Relaxed structures: amorphous SiO2/HfO2 with an oxide layer of 75% Y and 25% Ag

Each slab has the added oxide between SiO2 below and HfO2 above. Learned potentials melted, quenched and relaxed it. DFT then relaxed only its middle, for up to 12 steps.

A slab (Ag2Hf24O106Si24Y6), relaxed in r2SCAN:
162
Lattice="10.5 0 0 0 10.5 0 0 0 29" pbc="T T F"
O 2.317 4.683 5.209
O 4.77 3.497 5.403
O 10.159 4.002 5.372
O 4.715 6.122 5.48
O 7.372 3.883 5.762
Si 3.841 4.795 5.802
O 1.594 2.268 5.983
Si 1.159 3.825 5.998
O 6.919 7.622 6.014
O 6.469 1.469 6.235
Si 6.066 3.047 6.286
Si 8.874 3.632 6.323
O 2.811 0.039 6.355
O 8.157 9.908 6.356
Si 5.41 7.195 6.49
O 8.982 2.022 6.617
O 4.389 8.449 6.558
O 9.612 7.793 6.77
Si 7.846 0.887 6.912
Si 8.081 8.376 6.897
Si 2.26 1.358 7.132
Si 3.17 9.232 7.249
O 3.602 4.779 7.401
O 1.856 8.238 7.415
O 1.033 4.197 7.585
O 8.996 4.578 7.646
O 3.384 2.216 7.944
O 5.712 3.369 7.858
Si 0.318 7.854 7.891
O 5.585 6.609 8.005
O 1.217 0.791 8.235
Si 4.162 3.597 8.343
O 7.768 0.681 8.498
Si 10.361 4.846 8.499
O 7.567 8.204 8.457
O 3.718 9.927 8.625
Ag 5.62 0.074 8.724
O 0.245 6.421 8.665
O 10.392 9.069 8.867
Si 6.478 7.136 9.186
Si 0.545 0.003 9.461
O 4.401 4.391 9.728
O 7.267 5.891 9.777
O 9.823 1.009 9.908
O 0.396 4.428 10.042
Si 8.285 0.576 10.12
O 2.592 6.089 10.115
O 5.149 7.273 10.198
Si 4.187 5.933 10.359
O 1.207 9.912 10.781
O 7.26 1.592 10.888
Si 1.552 5.14 11.029
O 8.274 9.761 11.083
Si 7.786 5.67 11.304
O 9.222 6.285 11.287
Y 10.182 8.122 11.447
O 7.596 4.093 11.601
O 2.465 3.886 11.734
O 5.153 2.904 11.839
O 4.432 5.513 11.908
Si 6.79 2.749 11.953
O 1.152 6.206 12.18
Si 4.019 3.993 12.271
O 6.826 6.492 12.308
Ag 2.599 9.597 12.323
Y 7.375 10.319 13.31
O 7.242 2.267 13.424
O 9.974 8.124 13.509
O 5.353 0.189 13.796
O 4.183 4.029 13.926
Si 6.58 6.786 13.868
O 4.979 6.699 14.221
O 7.089 8.282 14.163
Y 1.261 7.029 14.287
O 2.523 8.841 14.279
Si 4.22 5.454 14.847
O 7.4 5.736 14.799
O 8.566 10.344 15.11
Si 4.789 0.58 15.227
O 3.236 1.2 15.181
O 2.668 5.534 15.209
Y 7.155 3.521 15.322
O 0.416 1.088 15.385
Y 8.899 7.879 15.427
Hf 1.813 10.175 15.555
O 10.329 6.013 15.695
O 5.561 1.919 15.893
Si 9.409 0.907 16.026
Y 2.943 3.262 16.034
O 0.4 8.795 15.972
O 8.687 2.343 16.152
O 4.965 4.829 16.154
O 4.753 9.861 16.297
O 9.57 0.161 17.525
O 1.488 4.066 17.498
Hf 0.24 5.718 17.581
O 1.921 10.243 17.569
O 6.76 3.805 17.736
O 4.293 7.279 17.744
O 6.762 7.328 17.717
O 9.389 7.477 17.676
O 6.878 0.227 17.835
O 1.499 7.254 17.841
Hf 5.698 1.92 17.983
O 3.897 3.001 17.973
Hf 5.526 5.672 18.022
Hf 0.238 8.989 18.068
Hf 5.366 9.088 18.113
O 4.498 0.545 18.705
O 9.216 5.287 18.879
Hf 8.26 0.339 19.286
O 9.185 2.117 19.35
Hf 2.517 3.813 19.276
O 3.981 5.343 19.303
Hf 2.89 7.159 19.291
Hf 8.072 7.342 19.273
Hf 2.717 0.134 19.38
Hf 8.084 3.711 19.364
O 3.93 8.89 19.565
O 9.267 9.083 19.558
O 1.811 1.965 19.769
O 6.647 2.074 19.791
O 1.437 5.508 19.778
O 6.747 5.589 19.751
O 6.72 8.938 19.761
O 1.427 9.003 19.799
O 7.902 0.246 21.444
O 2.651 0.253 21.436
O 2.649 3.754 21.44
O 7.9 3.751 21.444
O 2.644 7.261 21.438
O 7.896 7.25 21.442
O 0.125 0.253 21.631
O 5.376 0.252 21.637
O 0.123 3.754 21.632
O 5.376 3.753 21.637
O 0.12 7.255 21.632
O 5.371 7.253 21.634
Hf 1.241 2.003 21.921
Hf 6.491 2.002 21.93
Hf 1.238 5.506 21.923
Hf 6.488 5.504 21.928
Hf 1.24 9.004 21.92
Hf 6.489 9.002 21.927
Hf 9.159 0.249 23.023
Hf 3.904 0.251 23.022
Hf 3.904 3.752 23.024
Hf 9.156 3.751 23.025
Hf 3.901 7.254 23.023
Hf 9.154 7.252 23.024
O 2.612 2.005 23.393
O 7.865 2.004 23.399
O 10.305 2.001 23.445
O 2.609 5.508 23.393
O 7.862 5.504 23.398
O 10.303 5.503 23.447
O 2.611 9.009 23.394
O 5.052 9 23.45
O 7.862 9.001 23.4
O 10.304 9.003 23.447
O 5.053 2.002 23.45
O 5.049 5.503 23.45

A slab (Ag2Hf24O106Si24Y6), relaxed in r2SCAN:
162
Lattice="10.5 0 0 0 10.5 0 0 0 29" pbc="T T F"
O 1.498 8.148 5.156
O 4.139 8.991 5.285
O 9.318 9.075 5.258
O 6.758 9.815 5.525
O 3.448 6.298 5.576
Si 2.994 7.885 5.759
Si 0.307 8.926 5.947
O 0.81 10.486 6.05
Si 5.265 9.789 6.212
Si 8.231 9.89 6.184
O 5.073 0.924 6.386
O 8.931 0.849 6.575
O 4.364 3.748 6.616
O 0.397 2.699 6.828
Si 3.603 5.219 6.836
Si 0.012 1.104 6.938
Si 4.455 2.186 7.223
O 2.082 4.79 7.267
O 2.952 1.601 7.421
O 2.825 8.132 7.366
O 10.45 8.149 7.365
O 5.263 8.869 7.589
O 8.076 9.159 7.617
Si 1.056 3.74 7.937
O 4.382 6.175 7.944
O 8.307 6.559 8.036
Si 4.171 7.804 8.225
Si 9.045 8.014 8.195
O 0.596 0.721 8.437
O 5.297 2.321 8.622
O 6.665 4.502 8.737
O 10.365 4.466 8.743
Si 2.056 1.378 8.755
O 1.797 2.925 9.161
Si 7.586 5.744 9.333
Si 5.674 3.568 9.51
O 2.828 0.465 9.829
O 3.902 7.817 9.793
O 9.289 8.452 9.761
Si 10.002 4.295 10.341
O 4.495 4.417 10.267
O 8.651 5.17 10.391
O 6.707 6.638 10.421
O 9.685 2.795 10.828
O 6.319 3.014 10.9
O 0.72 9.922 10.86
Si 9.697 9.451 10.989
O 8.84 0.347 11.095
Si 2.206 10.356 11.223
Ag 6.6 0.553 11.267
O 0.595 5 11.285
Si 3.553 7.635 11.365
Si 5.163 3.898 11.698
O 2.959 9.055 11.755
O 2.62 6.435 11.921
Si 9.228 1.756 12.025
Si 6.336 6.579 12.037
O 4.994 7.551 12.134
O 2.425 1.024 12.309
O 4.157 2.962 12.424
O 9.513 8.642 12.374
O 5.831 5.096 12.513
Si 1.352 5.586 12.585
O 5.011 0.365 12.67
O 7.884 2.156 12.811
Si 3.88 1.453 12.949
O 10.36 1.477 13.099
O 7.208 7.146 13.25
O 0.386 6.633 13.433
O 1.644 4.52 13.741
Si 10.346 8.163 13.683
O 1.167 9.086 13.829
Y 5.779 8.923 14.023
O 3.514 1.806 14.457
Y 1.282 2.171 14.638
O 3.799 9.402 14.691
Y 7.675 1.845 14.933
O 9.443 8.132 15.03
O 6.514 0.079 15.107
Si 2.233 9.283 15.072
Y 7.981 6.534 15.563
O 1.836 0.209 15.74
Y 1.089 5.523 15.842
O 9.612 2.163 15.936
O 9.515 4.945 15.912
O 6.17 7.791 15.92
Y 4.56 0.802 15.995
O 2.072 7.965 16.021
Ag 9.886 10.376 16.024
O 6.087 2.577 16.193
O 1.955 3.473 16.23
Hf 9.447 3.439 17.543
O 7.527 4.529 17.724
O 8.019 7.114 17.701
O 4.291 9.754 17.718
O 4.013 1.915 17.791
O 4.094 7.224 17.845
O 0.713 4.644 17.917
O 0.517 7.189 17.866
Hf 5.909 8.314 17.854
O 7.674 9.628 17.941
O 4.185 4.424 18.003
O 0.605 9.686 17.985
Hf 5.911 3.209 18.09
Hf 2.371 8.316 18.089
Hf 2.366 3.208 18.219
O 8.078 2.074 18.337
O 0.4 2.163 18.389
Hf 9.425 8.45 18.409
Hf 4.165 0.54 19.383
Hf 7.515 0.503 19.42
Hf 7.698 5.765 19.375
Hf 4.195 5.864 19.39
O 6.015 6.979 19.387
Hf 0.812 0.554 19.45
O 5.842 1.725 19.504
Hf 0.611 5.874 19.482
O 2.374 6.983 19.611
O 2.483 1.702 19.701
O 9.385 4.505 19.777
O 2.467 9.678 19.776
O 5.865 9.708 19.847
O 2.379 4.488 19.884
O 5.987 4.503 19.879
O 9.383 7.129 19.878
O 9.405 10.021 19.878
O 0.668 0.404 21.542
O 4.153 0.397 21.536
O 7.673 0.399 21.541
O 4.169 5.649 21.54
O 0.669 5.653 21.537
O 7.651 5.652 21.542
O 0.663 3.13 21.739
O 4.162 3.12 21.723
O 7.657 3.126 21.729
O 0.668 8.376 21.729
O 4.166 8.373 21.731
O 7.669 8.376 21.739
Hf 2.416 4.244 22.02
Hf 5.908 4.246 22.024
Hf 9.41 4.241 22.022
Hf 2.417 9.494 22.022
Hf 5.916 9.487 22.021
Hf 9.419 9.495 22.028
Hf 0.664 1.658 23.125
Hf 4.16 1.657 23.118
Hf 7.66 1.66 23.12
Hf 0.668 6.91 23.12
Hf 4.165 6.906 23.124
Hf 7.664 6.905 23.126
O 2.412 0.366 23.497
O 5.91 0.365 23.484
O 9.418 0.367 23.499
O 2.417 2.808 23.548
O 5.907 2.806 23.548
O 9.406 2.807 23.547
O 2.417 5.616 23.491
O 5.91 5.614 23.502
O 9.413 5.616 23.488
O 2.415 8.058 23.55
O 5.914 8.056 23.551
O 9.42 8.056 23.551

A slab (Ag2Hf24O106Si24Y6), relaxed in r2SCAN:
162
Lattice="10.5 0 0 0 10.5 0 0 0 29" pbc="T T F"
O 9.98 6.447 5.311
O 8.835 9.25 5.331
O 8.344 1.584 5.738
O 1.002 4.284 5.657
Si 9.176 7.733 5.949
O 4.013 0.08 6.112
O 3.7 4.014 6.074
O 8.813 4.104 6.052
O 7.734 7.048 6.141
O 5.351 8.254 6.105
O 2.123 1.965 6.177
Si 10.143 5.045 6.151
Si 8.335 0.041 6.26
O 6.27 3.27 6.322
Si 2.203 3.553 6.482
O 1.362 9.98 6.536
Si 7.845 2.907 6.573
O 6.756 10.362 6.599
O 5.545 5.747 6.692
Si 5.262 9.753 6.728
Si 2.582 0.539 6.765
Si 6.294 7.138 6.822
Si 5.084 4.227 6.89
O 10.095 8.07 7.246
O 9.394 0.018 7.515
Si 0.196 9.522 7.601
O 10.331 5.324 7.753
O 1.98 3.914 8.07
O 7.871 2.614 8.188
O 4.989 9.603 8.315
O 2.798 0.661 8.364
O 6.611 7.559 8.369
O 4.756 4.007 8.46
Si 0.583 4.335 8.8
O 10.26 2.956 8.973
O 0.914 9.46 9.05
Si 6.072 8.823 9.275
Si 8.767 2.731 9.508
O 7.397 9.715 9.602
Si 2.122 10.367 9.633
Si 4.702 3.92 10.074
O 0.494 5.078 10.248
O 8.444 4.093 10.324
O 8.745 1.367 10.38
O 3.113 9.344 10.354
O 1.653 1.124 10.537
O 3.22 3.359 10.468
O 5.827 2.86 10.632
O 5.447 8.522 10.741
Si 7.913 0.082 10.859
O 4.935 5.274 10.918
Ag 0.976 7.231 10.9
Si 9.61 4.822 11.238
Si 2.764 2.034 11.257
O 4.119 1.113 11.435
Si 4 8.72 11.546
O 6.673 0.594 11.747
O 9.125 6.28 11.67
Si 5.574 1.758 11.799
O 0.928 9.18 11.817
O 3.495 7.196 11.883
O 8.752 9.604 11.88
O 10.024 3.765 12.339
Si 4.583 6.032 12.341
Si 10.221 9.606 12.697
O 2.309 2.284 12.758
O 5.874 6.782 12.966
Y 7.961 7.412 12.996
O 4.013 9.447 12.992
O 5.393 2.267 13.319
O 3.884 5.157 13.496
O 10.442 0.44 13.633
Y 0.44 2.619 13.812
Ag 6.714 3.889 13.772
O 9.882 8.571 13.969
Y 3.641 1.036 14.146
O 7.986 5.534 14.353
O 0.669 4.631 14.83
Y 3.833 8.368 15.017
O 7.08 8.382 15.032
O 7.872 0.414 15.223
O 8.901 2.856 15.163
O 2.151 9.904 15.178
O 2.314 2.391 15.319
Y 2.798 4.872 15.313
Hf 0.252 9.762 15.424
O 5.194 10.215 15.366
Si 6.733 9.839 15.716
Hf 9.474 4.765 15.773
Hf 6.961 6.423 15.898
O 2.234 7.016 15.878
Si 8.591 1.589 16.138
O 4.992 6.749 16.151
O 9.164 6.706 16.244
O 10.136 0.978 16.413
O 7.437 4.716 16.969
O 3.338 3.918 17.285
O 6.983 9.763 17.34
O 7.632 1.871 17.42
Y 1.663 2.428 17.385
O 10.437 3.837 17.363
O 0.16 8.917 17.373
O 3.644 8.849 17.51
O 7.086 7.316 17.714
Hf 1.913 7.61 17.768
Hf 5.111 7.396 18.198
Hf 9.066 7.382 18.158
O 0.451 6.407 18.423
O 3.265 6.404 18.597
O 1.899 0.679 18.685
Hf 7.134 0.492 18.857
O 5.152 0.821 18.939
Hf 7.166 4.38 18.986
Hf 3.82 4.509 19.113
O 5.573 5.694 19.087
Hf 10.424 4.622 19.217
Hf 0.122 10.126 19.211
Hf 3.658 10.119 19.177
O 9.102 0.771 19.268
O 8.674 5.807 19.259
O 1.833 3.662 19.519
O 5.462 3.334 19.598
O 1.869 8.742 19.6
O 9.117 8.698 19.619
O 8.846 3.389 19.654
O 5.215 8.715 19.653
O 0.135 4.656 21.259
O 3.633 4.654 21.263
O 7.138 4.659 21.265
O 0.14 9.905 21.272
O 3.649 9.908 21.27
O 7.144 9.91 21.275
O 0.14 2.131 21.454
O 3.64 2.132 21.46
O 7.14 2.135 21.466
O 0.14 7.384 21.458
O 3.64 7.385 21.457
O 7.139 7.385 21.465
Hf 1.889 3.249 21.744
Hf 8.891 3.25 21.747
Hf 5.389 3.25 21.751
Hf 1.89 8.501 21.753
Hf 5.391 8.502 21.757
Hf 8.891 8.504 21.758
Hf 0.142 0.668 22.85
Hf 0.137 5.914 22.842
Hf 3.636 5.915 22.844
Hf 7.138 5.915 22.849
Hf 3.641 0.666 22.852
Hf 7.141 0.668 22.856
O 1.886 4.625 23.213
O 5.387 4.625 23.218
O 8.889 4.626 23.216
O 1.893 9.876 23.221
O 5.392 9.878 23.226
O 8.892 9.877 23.23
O 1.888 1.818 23.275
O 5.388 1.817 23.28
O 8.895 1.819 23.277
O 1.889 7.064 23.273
O 5.385 7.064 23.28
O 8.89 7.065 23.277

A slab (Ag2Hf24O106Si24Y6), relaxed in r2SCAN:
162
Lattice="10.5 0 0 0 10.5 0 0 0 29" pbc="T T F"
O 6.786 10.088 5.238
O 9.535 0.22 5.443
O 4.285 0.281 5.431
O 1.712 0.873 5.366
O 4.627 8.132 5.497
O 4.343 5.45 5.745
O 7.779 2.079 5.797
O 3.583 2.873 5.79
O 2.183 6.984 5.812
Si 5.308 9.598 5.848
Si 8.001 0.454 5.976
Si 3.167 1.306 5.998
O 9.868 6.897 6.122
Si 0.483 0.132 6.178
Si 3.774 6.914 6.209
O 8.024 4.979 6.389
O 0.832 9.074 6.451
Si 4.42 4.039 6.572
Si 0.841 7.464 6.6
Si 7.532 3.424 6.721
O 5.934 3.531 6.779
Si 8.569 6.41 7.011
O 7.524 7.674 7.253
O 5.565 9.463 7.445
O 7.997 10.326 7.505
O 0.487 0.898 7.624
O 3.092 1.121 7.604
O 3.866 6.94 7.853
Si 7.041 9.083 8.007
O 8.294 2.97 8.072
O 3.903 4.361 8.087
O 1.005 6.893 8.124
O 9.058 6.115 8.522
Si 1.804 0.98 8.569
Si 3.947 5.738 8.96
Si 0.05 6.049 9.129
O 0.569 4.55 9.301
O 5.564 5.905 9.345
O 1.622 2.272 9.488
O 6.916 9.004 9.58
O 2.056 10.246 9.553
Si 7.97 2.916 9.721
Si 0.509 3.193 10.165
O 6.893 1.876 10.27
O 9.503 2.663 10.306
O 7.529 4.402 10.298
O 3.216 5.64 10.389
Si 6.556 5.659 10.592
O 0.101 6.588 10.674
O 9.207 8.883 10.788
O 7.53 6.898 10.986
Si 7.601 8.536 10.964
Si 2.054 10.117 11.17
Si 10.384 8.039 11.447
O 1.338 8.696 11.396
O 4.237 3.394 11.484
Y 5.171 1.442 11.597
O 1.138 3.417 11.698
Si 4.019 4.953 11.727
O 3.532 10.208 11.788
O 1.068 0.761 11.855
O 5.55 5.563 11.89
O 6.963 9.247 12.206
Si 1.487 2.093 12.702
Y 0.834 5.564 12.853
O 3.106 5.529 12.952
O 10.136 7.533 12.95
O 2.974 1.792 13.21
O 5.432 0.691 13.576
O 9.623 4.489 13.687
Ag 7.868 5.821 13.661
O 0.66 2.461 14.014
Hf 3.624 10.311 14.073
O 2.185 8.914 14.191
Y 6.748 9.538 14.338
Ag 3.793 3.185 14.595
O 4.715 8.761 14.729
Si 9.986 3.319 14.765
O 1.312 6.417 14.8
Y 3.486 6.952 14.906
O 7.112 7.367 14.943
Y 0.193 8.613 14.858
O 8.863 9.766 14.971
O 8.863 2.274 15.178
O 4.309 4.952 15.633
O 3.244 0.656 15.854
O 0.587 0.351 16.052
O 0.148 4.027 16.079
Hf 9.018 0.665 16.355
O 9.793 7.164 16.405
O 6.895 0.414 16.458
Hf 0.738 5.811 16.644
Hf 7.77 7.104 16.738
Si 1.986 0.589 16.848
O 5.727 3.134 16.966
Si 5.059 4.598 17.001
O 2.627 6.472 17.139
O 6.135 5.822 17.251
O 1.974 1.938 17.787
O 7.185 8.599 17.79
Hf 6.347 1.536 17.914
O 8.341 2.062 17.924
O 2.113 9.764 17.877
O 9.574 9.854 17.991
O 4.291 4.642 18.473
O 8.221 5.998 18.509
O 0.722 5.921 18.684
O 4.577 1.102 18.95
Hf 2.778 6.028 19.163
Hf 6.216 5.963 19.344
Hf 2.986 2.301 19.447
O 4.482 7.194 19.37
Hf 8.154 9.286 19.434
Hf 0.626 9.573 19.358
Y 3.802 9.333 19.537
O 7.23 0.65 19.849
Hf 9.039 2.23 19.767
Hf 9.617 5.926 19.852
O 9.791 8.074 19.856
O 9.854 3.975 19.952
O 2.254 4.146 20.009
O 1.996 7.963 19.968
O 2.114 0.568 20.102
O 10.007 0.579 20.117
O 6.824 4.242 20.088
O 7.032 7.678 20.15
O 3.156 2.44 21.684
O 8.407 2.436 21.68
O 3.157 5.939 21.682
O 8.406 5.935 21.68
O 3.156 9.437 21.683
O 8.405 9.435 21.681
O 0.628 2.436 21.879
O 5.879 2.436 21.878
O 0.628 5.938 21.877
O 5.877 5.936 21.876
O 0.628 9.438 21.878
O 5.877 9.436 21.876
Hf 1.74 0.687 22.167
Hf 6.99 0.686 22.163
Hf 1.741 4.189 22.167
Hf 6.992 4.186 22.163
Hf 1.742 7.688 22.166
Hf 6.99 7.687 22.163
Hf 4.405 2.436 23.268
Hf 9.653 2.436 23.266
Hf 4.404 5.935 23.267
Hf 9.653 5.935 23.266
Hf 4.405 9.435 23.267
Hf 9.655 9.435 23.267
O 3.107 0.689 23.641
O 8.356 0.689 23.638
O 3.107 4.193 23.642
O 8.357 4.188 23.639
O 3.108 7.689 23.642
O 8.357 7.687 23.638
O 0.299 0.685 23.69
O 5.549 0.686 23.689
O 0.298 4.186 23.689
O 5.549 4.185 23.688
O 0.299 7.686 23.69
O 5.55 7.685 23.686

A slab (Ag2Hf24O106Si24Y6), relaxed in r2SCAN:
162
Lattice="10.5 0 0 0 10.5 0 0 0 29" pbc="T T F"
O 10.209 9.089 5.309
O 7.659 10.104 5.299
O 9.969 1.146 5.396
O 5.818 1.536 5.413
O 5.078 9.391 5.374
O 4.571 6.675 5.49
O 2.568 8.235 5.509
O 1.618 2.688 5.659
Si 9.177 10.267 5.829
Si 6.171 0 5.875
O 4.926 4.071 5.86
O 2.42 5.132 5.9
O 7.561 3.459 6.048
Si 4.148 8.184 5.963
Si 1.2 8.951 6.023
O 1.77 10.483 6.035
Si 0.911 1.338 6.165
Si 6.017 2.934 6.253
Si 4.015 5.354 6.278
Si 1.333 4.062 6.494
O 10.188 4.301 6.5
Si 8.727 3.839 7.138
O 0.701 8.116 7.327
O 6.209 0.022 7.505
O 9.097 10.41 7.469
O 4.386 8.223 7.586
O 0.667 1.459 7.765
O 5.759 2.565 7.824
O 4.184 5.686 7.887
O 1.819 3.884 8.015
O 8.077 5.046 7.999
O 8.884 2.545 8.111
Si 9.695 1.157 8.355
Si 5.887 1.155 8.614
Si 4.749 7.035 8.646
Ag 2.451 0.428 8.89
O 1.603 6.307 8.855
O 6.361 6.863 8.856
Si 0.97 7.788 8.862
Si 1.311 4.792 9.275
O 4.601 0.914 9.546
O 10.225 4.612 9.534
Si 8.613 4.726 9.596
O 1.857 8.882 9.629
O 7.092 1.129 9.68
O 10.106 7.687 9.749
O 9.656 1.136 9.935
O 3.971 7.129 10.039
O 8.124 3.403 10.421
Si 6.999 7.086 10.377
Si 8.256 1.806 10.55
O 8.05 5.884 10.518
O 2.115 4.337 10.568
O 7.836 8.451 10.63
Si 9.382 8.175 11.131
Si 4.34 1.356 11.165
O 4.334 2.999 11.161
O 2.86 0.781 11.35
O 10.096 9.634 11.524
Si 4.305 6.915 11.624
O 5.938 6.968 11.599
Si 3.199 4.013 11.711
Y 1.99 9.447 11.818
O 8.373 1.268 12.054
O 5.4 0.761 12.185
O 3.888 5.42 12.167
O 9.479 7.234 12.399
O 3.655 8.1 12.475
Si 9.614 0.341 12.572
O 0.47 1.259 12.666
O 2.431 3.227 12.898
Si 1.13 2.513 13.536
O 1.41 6.457 13.681
O 9.054 10.074 13.837
O 10.486 3.617 13.873
O 1.405 9.257 13.936
Y 5.695 0.01 14.155
Y 9.772 6.168 14.246
Si 1.765 7.771 14.501
O 1.394 1.932 15.027
Ag 4.821 2.7 15.127
O 4.015 0.651 15.187
O 6.024 4.541 15.284
O 6.973 1.074 15.351
O 3.064 7.706 15.497
O 8.511 7.815 15.492
O 8.879 4.58 15.567
Y 4.337 5.8 15.645
Hf 9.787 9.404 15.557
O 0.562 7.719 15.688
Hf 10.146 2.927 15.851
O 9.487 1.111 15.992
O 2.981 4.307 16.181
Y 2.522 0.797 16.694
Hf 7.333 4.491 16.846
Hf 7.649 1.037 17.163
O 0.814 9.75 17.19
O 5.921 6.156 17.257
O 8.759 9.679 17.284
Hf 1.932 7.935 17.419
O 6.233 9.89 17.444
O 6.328 2.749 17.46
O 0.998 2.849 17.466
O 0.804 6.089 17.549
O 8.831 3.035 17.574
Y 7.465 7.907 17.558
Hf 2.124 4.593 17.897
O 3.321 6.449 17.914
O 3.346 9.273 17.883
O 8.417 5.819 18.048
O 3.869 1.292 18.358
Hf 4.924 9.931 18.897
Hf 5.101 2.699 19.039
Hf 10.07 9.792 18.954
O 8.882 0.943 19.055
Hf 10.18 2.501 19.073
O 3.687 4.241 19.096
Hf 4.951 6.06 19.055
Hf 10.001 6.348 19.068
O 8.941 8.083 19.219
O 0.986 8.006 19.357
O 5.791 7.955 19.396
O 0.887 0.941 19.506
O 0.588 4.449 19.526
O 6.201 4.522 19.518
O 6.126 1.006 19.584
O 4.918 2.728 21.157
O 10.168 2.726 21.153
O 4.921 6.226 21.156
O 10.173 6.229 21.155
O 4.921 9.729 21.157
O 10.171 9.73 21.156
O 2.196 2.728 21.355
O 7.447 2.727 21.352
O 2.2 6.226 21.353
O 7.449 6.227 21.35
O 2.199 9.728 21.353
O 7.448 9.727 21.36
Hf 1.085 0.976 21.638
Hf 6.336 0.977 21.642
Hf 1.086 4.477 21.64
Hf 6.335 4.477 21.639
Hf 1.088 7.977 21.639
Hf 6.337 7.977 21.641
Hf 3.671 2.727 22.744
Hf 8.922 2.726 22.74
Hf 3.673 6.226 22.743
Hf 8.922 6.226 22.741
Hf 3.673 9.727 22.742
Hf 8.925 9.726 22.744
O 4.969 0.979 23.115
O 10.221 0.978 23.113
O 4.968 4.476 23.113
O 10.218 4.477 23.11
O 4.97 7.975 23.113
O 10.22 7.978 23.111
O 2.528 0.977 23.166
O 7.779 0.979 23.168
O 2.526 4.478 23.168
O 7.777 4.477 23.163
O 2.529 7.978 23.165
O 7.779 7.974 23.167

A slab (Ag2Hf24O106Si24Y6), relaxed in r2SCAN:
162
Lattice="10.5 0 0 0 10.5 0 0 0 30" pbc="T T F"
O 7.376 3.233 5.458
O 6.539 0.26 5.866
Si 7.037 1.801 6.243
O 9.09 5.178 6.358
O 6.461 5.6 6.412
Si 7.638 4.477 6.499
O 8.537 1.467 6.771
O 10.352 9.984 6.827
O 4.227 7.091 6.872
O 6.605 8.215 6.93
O 5.668 2.308 6.983
O 0.634 2.072 7.051
O 10.481 7.232 7.086
Si 6.073 9.755 7.082
Si 5.798 6.813 7.241
O 4.453 9.65 7.219
Si 9.944 0.983 7.357
O 3.15 3.108 7.448
O 2.06 8.692 7.353
O 0.946 4.693 7.459
Si 10.15 5.696 7.483
Si 0.469 8.68 7.603
Si 3.575 8.362 7.689
Si 1.544 3.213 7.789
O 7.687 3.846 7.997
Si 4.573 2.698 8.108
O 6.627 10.364 8.498
O 5.784 6.479 8.848
O 9.738 0.863 8.958
O 5.279 3.87 9.023
O 9.519 5.755 8.976
O 4.537 1.378 9.064
O 0.088 8.867 9.185
O 3.736 7.984 9.278
O 1.504 2.949 9.376
Si 6.876 3.673 9.381
Si 5.978 0.838 9.63
O 6.967 2.116 9.861
Si 10.102 10.241 10
Si 4.795 6.918 10.091
O 9.728 3.419 10.378
O 7.53 4.701 10.431
Si 9.151 4.952 10.356
Si 0.573 2.526 10.657
O 8.773 9.779 10.742
O 0.56 0.792 10.915
O 3.797 5.926 10.903
O 5.772 0.037 10.992
Ag 2.248 8.558 10.974
O 5.775 7.516 11.225
O 9.584 5.917 11.546
O 1.525 6.493 12.048
O 3.367 10.125 12.046
O 1.044 3.009 12.086
O 10.461 8.499 12.204
Si 8.982 9.285 12.274
Si 3.048 5.951 12.416
Si 4.905 10.403 12.373
Si 0.004 6.815 12.553
O 7.921 8.134 12.607
Si 6.321 7.776 12.74
O 2.918 4.463 13.008
O 9.039 0.052 13.206
O 5.671 9.198 13.227
Y 1.524 0.025 13.309
O 5.288 1.109 13.383
O 3.717 6.983 13.405
Si 1.914 3.274 13.475
O 2.667 1.84 13.611
O 10.012 6.713 14.029
O 6.343 6.787 13.994
Y 7.299 0.61 14.514
O 0.936 3.491 14.717
O 3.074 9.842 14.888
O 0.691 0.41 15.193
Hf 4.04 1.257 15.169
Y 8.242 7.171 15.297
O 4.06 3.199 15.423
Y 4.489 7.302 15.452
O 7.95 9.334 15.605
O 5.803 0.93 16.03
O 8.821 1.179 16.182
Y 0.443 2.264 16.404
Ag 8.155 4.302 16.476
O 3.924 5.534 16.496
Hf 1.726 9.751 16.535
O 2.609 1.243 16.697
Si 4.543 4.039 16.706
O 9.457 6.08 16.696
O 6.408 7.142 16.784
Si 8.85 10.11 16.751
O 6.136 3.74 16.937
O 2.792 7.996 16.922
O 10.211 9.264 16.917
Y 6.604 1.684 18.074
O 3.938 3.386 18.121
O 7.985 10.244 18.14
O 1.28 5.297 18.369
O 1.584 10.408 18.447
Hf 2.778 6.716 18.515
O 4.634 0.517 18.619
O 1.079 2.626 18.588
O 8.016 5.263 18.647
Hf 9.894 6.276 18.604
Hf 6.572 6.691 18.708
Hf 2.867 1.571 18.813
O 8.511 2.576 18.804
O 4.674 5.968 18.863
O 0.842 7.641 19.157
O 8.549 7.667 19.259
O 3.219 8.297 19.743
O 6.167 8.373 19.682
O 6.125 2.956 19.865
Hf 1.326 4.063 20.004
Hf 4.609 4.248 20.045
Hf 8.078 9.46 20.013
Hf 7.935 3.895 20.078
Hf 1.29 9.328 20.079
Hf 4.705 9.671 20.081
O 3.003 2.896 20.379
O 9.952 5.002 20.385
O 2.796 5.455 20.5
O 9.937 10.191 20.493
O 2.864 0.216 20.585
O 6.513 0.191 20.579
O 6.397 5.401 20.6
O 1.168 4.159 22.201
O 4.662 4.16 22.2
O 8.165 4.164 22.195
O 1.162 9.41 22.198
O 4.67 9.411 22.196
O 8.161 9.412 22.198
O 1.163 1.435 22.398
O 4.667 1.435 22.391
O 8.165 1.44 22.382
O 1.167 6.685 22.393
O 4.665 6.687 22.389
O 8.164 6.688 22.391
Hf 2.914 0.322 22.681
Hf 6.417 0.32 22.68
Hf 9.912 0.322 22.681
Hf 2.915 5.57 22.685
Hf 6.413 5.572 22.68
Hf 9.914 5.573 22.681
Hf 1.164 2.908 23.785
Hf 4.666 2.904 23.782
Hf 8.164 2.906 23.777
Hf 1.165 8.156 23.781
Hf 4.666 8.156 23.78
Hf 8.164 8.157 23.782
O 2.915 9.449 24.15
O 2.916 1.757 24.208
O 6.419 1.755 24.205
O 9.91 1.758 24.208
O 2.914 4.198 24.159
O 6.413 4.197 24.151
O 9.913 4.2 24.152
O 2.916 7.008 24.209
O 6.413 7.006 24.208
O 9.914 7.008 24.207
O 6.414 9.448 24.156
O 9.909 9.449 24.153
